Relaxed crystal structures

V2Ga3 (P4/m), relaxed in r2SCAN:
{"group": "P4/m", "cell": {"a": 5.967, "c": 3.941}, "sites": [["V", "4j", 0.1993, 0.3769, 0], ["Ga", "1a", 0, 0, 0], ["Ga", "1d", 0.5, 0.5, 0.5], ["Ga", "4k", 0.1044, 0.6835, 0.5]]}

Sc2Ga3 (P4/m), relaxed in r2SCAN:
{"group": "P4/m", "cell": {"a": 6.689, "c": 4.081}, "sites": [["Sc", "4j", 0.1956, 0.3681, 0], ["Ga", "1a", 0, 0, 0], ["Ga", "1d", 0.5, 0.5, 0.5], ["Ga", "4k", 0.1007, 0.681, 0.5]]}

Fe2Ga3 (P4/m), relaxed in r2SCAN:
{"group": "P4/m", "cell": {"a": 6.178, "c": 3.472}, "sites": [["Fe", "4j", 0.1898, 0.3625, 0], ["Ga", "1a", 0, 0, 0], ["Ga", "1d", 0.5, 0.5, 0.5], ["Ga", "4k", 0.1115, 0.671, 0.5]]}

Li2Ga3 (R-3m), relaxed in r2SCAN:
{"group": "R-3m", "cell": {"a": 4.473, "c": 13.884}, "sites": [["Li", "6c", 0, 0, 0.2039], ["Ga", "3a", 0, 0, 0], ["Ga", "6c", 0, 0, 0.4056]]}

Ru2Ga3 (I4/mmm), no spin, relaxed in r2SCAN:
{"group": "I4/mmm", "cell": {"a": 3.111, "c": 14.244}, "sites": [["Ru", "4e", 0, 0, 0.3949], ["Ga", "2a", 0, 0, 0], ["Ga", "4e", 0, 0, 0.1964]]}

Cr2Ga3 (P4/m), relaxed in r2SCAN:
{"group": "P4/m", "cell": {"a": 6.113, "c": 3.97}, "sites": [["Cr", "4j", 0.1974, 0.3781, 0], ["Ga", "1a", 0, 0, 0], ["Ga", "1d", 0.5, 0.5, 0.5], ["Ga", "4k", 0.1085, 0.6818, 0.5]]}
